Relaxed surfaces of Ta4C3N (Pm-3m)

Miller indices refer to the conventional cell with roughly a = 4.5 Å. A slab's termination, or an adsorbate's site, needn't be the most stable one. Unless it was free, the lattice is the bulk crystal's, which may come from another functional.

A (100) slab (6 C, 2 N and 8 Ta atoms), relaxed in r2SCAN with the first 8 atoms held:
16
Lattice="4.4455 0 0 0 4.4455 0 0 0 21.5682" pbc="T T F"
C 2.223 0 6.116
C 0 2.223 6.116
Ta 0 0 6.323
Ta 2.223 2.223 6.328
C 0 0 8.423
Ta 2.223 0 8.423
Ta 0 2.223 8.423
N 2.223 2.223 8.423
Ta 0 0 10.586
C 2.223 0 10.654
C 0 2.223 10.654
Ta 2.223 2.223 10.71
Ta 2.223 0 12.736
Ta 0 2.223 12.736
N 2.223 2.223 12.91
C 0 0 13.002

A (100) slab (6 C, 2 N and 8 Ta atoms), relaxed in r2SCAN with the first 8 atoms held:
16
Lattice="4.4455 0 0 0 4.4455 0 0 0 21.5682" pbc="T T F"
C 0 0 6.062
N 2.223 2.223 6.198
Ta 2.223 0 6.342
Ta 0 2.223 6.342
Ta 0 0 8.423
C 2.223 0 8.423
C 0 2.223 8.423
Ta 2.223 2.223 8.423
Ta 2.223 0 10.629
Ta 0 2.223 10.629
N 2.223 2.223 10.648
C 0 0 10.66
Ta 0 0 12.747
Ta 2.223 2.223 12.739
C 2.223 0 12.945
C 0 2.223 12.945

A (100) slab with H added as an adsorbate (12 C, 1 H, 4 N and 16 Ta atoms), relaxed in r2SCAN with the first 16 atoms held:
33
Lattice="4.4455 4.4455 0 -4.4455 4.4455 0 0 0 21.5682" pbc="T T F"
C 0 0 6.062
C 0 4.445 6.062
N -2.223 2.223 6.198
N 2.223 2.223 6.198
Ta 0 2.223 6.342
Ta -2.223 4.445 6.342
Ta 2.223 4.445 6.342
Ta 0 6.668 6.342
Ta 0 0 8.423
Ta -2.223 2.223 8.423
C 0 2.223 8.423
Ta 2.223 2.223 8.423
C -2.223 4.445 8.423
Ta 0 4.445 8.423
C 2.223 4.445 8.423
C 0 6.668 8.423
Ta 0.068 2.223 10.599
N 2.223 2.223 10.62
Ta 2.223 4.377 10.599
Ta -2.223 4.514 10.599
Ta -0.068 6.668 10.599
C 0 0 10.668
N -2.223 2.223 10.662
C 0 4.445 10.668
Ta -2.223 2.223 12.705
Ta 0 0 12.75
Ta 0 4.445 12.75
C -0.01 2.223 12.914
C -2.223 4.435 12.914
C 2.223 4.456 12.914
C 0.01 6.668 12.914
Ta 2.223 2.223 12.995
H 2.223 2.223 14.771

A (100) slab with H added as an adsorbate (12 C, 1 H, 4 N and 16 Ta atoms), relaxed in r2SCAN with the first 16 atoms held:
33
Lattice="4.4455 4.4455 0 -4.4455 4.4455 0 0 0 21.5682" pbc="T T F"
C 0 2.223 6.116
C -2.223 4.445 6.116
C 2.223 4.445 6.116
C 0 6.668 6.116
Ta 0 0 6.323
Ta -2.223 2.223 6.328
Ta 2.223 2.223 6.328
Ta 0 4.445 6.323
C 0 0 8.423
N -2.223 2.223 8.423
Ta 0 2.223 8.423
N 2.223 2.223 8.423
Ta -2.223 4.445 8.423
C 0 4.445 8.423
Ta 2.223 4.445 8.423
Ta 0 6.668 8.423
Ta -4.385 4.445 10.593
C -2.223 4.445 10.624
Ta -0.06 4.445 10.593
C 0 2.223 10.663
Ta -2.223 2.28 10.674
C 2.223 4.445 10.663
Ta -2.223 6.61 10.674
C 0 6.668 10.663
Ta 0 2.223 12.738
Ta 2.223 4.445 12.708
Ta 0 6.668 12.738
N 2.223 2.233 12.873
Ta -2.223 4.445 12.893
N 2.223 6.657 12.873
C 0.023 4.445 12.961
C 4.423 4.445 12.961
H -2.223 4.445 14.699

A (100) slab with N added as an adsorbate (12 C, 5 N and 16 Ta atoms), relaxed in r2SCAN with the first 16 atoms held:
33
Lattice="4.4455 4.4455 0 -4.4455 4.4455 0 0 0 21.5682" pbc="T T F"
C 0 2.223 6.116
C -2.223 4.445 6.116
C 2.223 4.445 6.116
C 0 6.668 6.116
Ta 0 0 6.323
Ta -2.223 2.223 6.328
Ta 2.223 2.223 6.328
Ta 0 4.445 6.323
C 0 0 8.423
N -2.223 2.223 8.423
Ta 0 2.223 8.423
N 2.223 2.223 8.423
Ta -2.223 4.445 8.423
C 0 4.445 8.423
Ta 2.223 4.445 8.423
Ta 0 6.668 8.423
Ta 2.237 2.237 10.61
Ta 4.426 4.426 10.551
Ta 0.017 4.462 10.576
C 0.008 2.214 10.651
C 2.222 4.447 10.673
C -2.232 4.454 10.651
C 0.001 6.668 10.673
Ta 2.217 6.663 10.769
N 2.178 2.178 12.718
Ta -0.009 2.271 12.725
Ta -2.175 4.437 12.725
Ta 2.207 4.464 12.821
Ta 0.018 6.653 12.821
N -2.223 2.223 13.035
C 0.03 4.475 12.978
C 0.137 0.137 13.405
N 3.761 3.761 14.079

A (100) slab with N added as an adsorbate (12 C, 5 N and 16 Ta atoms), relaxed in r2SCAN with the first 16 atoms held:
33
Lattice="4.4455 4.4455 0 -4.4455 4.4455 0 0 0 21.5682" pbc="T T F"
C 0 0 6.062
C 0 4.445 6.062
N -2.223 2.223 6.198
N 2.223 2.223 6.198
Ta 0 2.223 6.342
Ta -2.223 4.445 6.342
Ta 2.223 4.445 6.342
Ta 0 6.668 6.342
Ta 0 0 8.423
Ta -2.223 2.223 8.423
C 0 2.223 8.423
Ta 2.223 2.223 8.423
C -2.223 4.445 8.423
Ta 0 4.445 8.423
C 2.223 4.445 8.423
C 0 6.668 8.423
N -2.226 2.225 10.649
Ta 0.029 2.203 10.608
C 0.01 4.447 10.647
Ta 2.265 4.405 10.632
Ta -2.244 4.466 10.563
Ta -0.04 6.713 10.58
C -4.431 4.458 10.664
N -2.221 6.65 10.669
Ta -2.243 2.249 12.711
Ta -0.054 4.482 12.71
Ta 2.206 2.226 12.823
C 0.042 6.632 12.783
Ta 0.003 8.885 12.821
C 0.002 2.233 12.941
C -2.244 4.463 12.93
C 2.127 4.579 13.362
N 2.882 3.757 14.104

A (100) slab (12 C, 4 N and 16 Ta atoms), relaxed in r2SCAN with the first 16 atoms held:
32
Lattice="4.4455 4.4455 0 -4.4455 4.4455 0 0 0 21.5682" pbc="T T F"
C 0 2.223 6.116
C -2.223 4.445 6.116
C 2.223 4.445 6.116
C 0 6.668 6.116
Ta 0 0 6.323
Ta -2.223 2.223 6.328
Ta 2.223 2.223 6.328
Ta 0 4.445 6.323
C 0 0 8.423
N -2.223 2.223 8.423
Ta 0 2.223 8.423
N 2.223 2.223 8.423
Ta -2.223 4.445 8.423
C 0 4.445 8.423
Ta 2.223 4.445 8.423
Ta 0 6.668 8.423
Ta 2.224 2.224 10.596
Ta 0.001 4.446 10.571
Ta 4.445 4.445 10.571
C 0 2.223 10.66
C -2.223 4.446 10.66
C 2.223 4.445 10.659
C 0 6.668 10.659
Ta 2.221 6.667 10.821
Ta -0.052 2.223 12.739
Ta -2.222 4.394 12.739
Ta 2.223 4.499 12.739
Ta 0.054 6.668 12.739
N 2.223 2.223 12.776
C 0 0 12.991
C 0 4.446 12.992
N -2.222 2.224 13.083
